Relaxed structures: KSnH

In KSnH, every K atom was replaced by Na, Rb or Cs. Each began in the structure of KSnH, and the atoms and the lattice relaxed within its symmetry.

KSnH (P21/m), relaxed in HSE06 (our DFT code):
{"group": "P2_1/m", "cell": {"a": 5.502, "b": 4.616, "c": 7.158, "beta": 112.39}, "sites": [["H", "2e", 0.2207, 0.25, 0.1281], ["K", "2e", 0.12, 0.75, 0.2856], ["Sn", "2e", 0.444, 0.75, 0.859]]}

KSnH (P21/m), relaxed in PBEsol+SOC (our DFT code):
{"group": "P2_1/m", "cell": {"a": 5.287, "b": 4.604, "c": 7.045, "beta": 111.65}, "sites": [["H", "2e", 0.2049, 0.25, 0.1239], ["K", "2e", 0.1249, 0.75, 0.2865], ["Sn", "2e", 0.4425, 0.75, 0.8578]]}

KSnH (P21/m), relaxed in HISS+SOC (our DFT code):
{"group": "P2_1/m", "cell": {"a": 5.513, "b": 4.574, "c": 7.174, "beta": 112.55}, "sites": [["H", "2e", 0.2223, 0.25, 0.1272], ["K", "2e", 0.1191, 0.75, 0.2864], ["Sn", "2e", 0.4462, 0.75, 0.8605]]}

KSnH (P21/m), relaxed in vdW-DF-C09 (SIESTA):
{"group": "P2_1/m", "cell": {"a": 5.255, "b": 4.631, "c": 6.991, "beta": 111.46}, "sites": [["H", "2e", 0.1976, 0.25, 0.125], ["K", "2e", 0.1258, 0.75, 0.2883], ["Sn", "2e", 0.4413, 0.75, 0.8543]]}

NaSnH (P21/m), relaxed in HSE06 (our DFT code):
{"group": "P2_1/m", "cell": {"a": 5.038, "b": 4.508, "c": 6.191, "beta": 111.6}, "sites": [["H", "2e", 0.1877, 0.25, 0.1461], ["Na", "2e", 0.0976, 0.75, 0.2791], ["Sn", "2e", 0.443, 0.75, 0.835]]}

NaSnH (P21/m), relaxed in PBEsol+SOC (our DFT code):
{"group": "P2_1/m", "cell": {"a": 4.868, "b": 4.541, "c": 6.041, "beta": 110.03}, "sites": [["H", "2e", 0.1734, 0.25, 0.1467], ["Na", "2e", 0.0999, 0.75, 0.2771], ["Sn", "2e", 0.4419, 0.75, 0.8337]]}

NaSnH (P21/m), relaxed in HISS+SOC (our DFT code):
{"group": "P2_1/m", "cell": {"a": 5.066, "b": 4.459, "c": 6.254, "beta": 112.01}, "sites": [["H", "2e", 0.192, 0.25, 0.1448], ["Na", "2e", 0.0982, 0.75, 0.2825], ["Sn", "2e", 0.4445, 0.75, 0.8378]]}

RbSnH (P21/m), relaxed in HSE06 (our DFT code):
{"group": "P2_1/m", "cell": {"a": 5.738, "b": 4.674, "c": 7.491, "beta": 112.18}, "sites": [["H", "2e", 0.1119, 0.75, 0.8795], ["Rb", "2e", 0.1631, 0.75, 0.2878], ["Sn", "2e", 0.4203, 0.75, 0.8666]]}

RbSnH (P21/m), relaxed in PBEsol+SOC (our DFT code):
{"group": "P2_1/m", "cell": {"a": 5.51, "b": 4.656, "c": 7.38, "beta": 111.78}, "sites": [["H", "2e", 0.1009, 0.75, 0.8844], ["Rb", "2e", 0.1597, 0.75, 0.2894], ["Sn", "2e", 0.4201, 0.75, 0.8653]]}

RbSnH (P21/m), relaxed in HISS+SOC (our DFT code):
{"group": "P2_1/m", "cell": {"a": 5.737, "b": 4.626, "c": 7.477, "beta": 112.08}, "sites": [["H", "2e", 0.1134, 0.75, 0.8805], ["Rb", "2e", 0.1645, 0.75, 0.2882], ["Sn", "2e", 0.4192, 0.75, 0.8677]]}

CsSnH (P21/m), relaxed in PBEsol+SOC (our DFT code):
{"group": "P2_1/m", "cell": {"a": 5.686, "b": 4.701, "c": 7.759, "beta": 110.84}, "sites": [["Cs", "2e", 0.1572, 0.75, 0.2932], ["H", "2e", 0.1173, 0.75, 0.8969], ["Sn", "2e", 0.4235, 0.75, 0.8739]]}

CsSnH (P21/m), relaxed in HISS+SOC (our DFT code):
{"group": "P2_1/m", "cell": {"a": 5.956, "b": 4.685, "c": 7.858, "beta": 111.24}, "sites": [["Cs", "2e", 0.1617, 0.75, 0.2905], ["H", "2e", 0.1309, 0.75, 0.8915], ["Sn", "2e", 0.4235, 0.75, 0.876]]}

CsSnH (P21/m), relaxed in vdW-DF-C09 (SIESTA):
{"group": "P2_1/m", "cell": {"a": 5.575, "b": 4.724, "c": 7.694, "beta": 110.42}, "sites": [["Cs", "2e", 0.159, 0.75, 0.3], ["H", "2e", 0.1061, 0.75, 0.8981], ["Sn", "2e", 0.422, 0.75, 0.8714]]}

RbSnH (P21/m), held on the lattice of KSnH, relaxed in HSE06 (our DFT code):
{"group": "P2_1/m", "cell": {"a": 5.503, "b": 4.616, "c": 7.158, "beta": 112.39}, "sites": [["H", "2e", 0.2203, 0.25, 0.122], ["Rb", "2e", 0.1291, 0.75, 0.2937], ["Sn", "2e", 0.4454, 0.75, 0.8619]]}

RbSnH (P21/m), held on the lattice of KSnH, relaxed in PBEsol+SOC (our DFT code):
{"group": "P2_1/m", "cell": {"a": 5.287, "b": 4.604, "c": 7.045, "beta": 111.65}, "sites": [["H", "2e", 0.2042, 0.25, 0.1177], ["Rb", "2e", 0.1335, 0.75, 0.296], ["Sn", "2e", 0.4442, 0.75, 0.861]]}

RbSnH (P21/m), held on the lattice of KSnH, relaxed in HISS+SOC (our DFT code):
{"group": "P2_1/m", "cell": {"a": 5.513, "b": 4.573, "c": 7.176, "beta": 112.55}, "sites": [["H", "2e", 0.221, 0.25, 0.1208], ["Rb", "2e", 0.1278, 0.75, 0.294], ["Sn", "2e", 0.4479, 0.75, 0.8632]]}
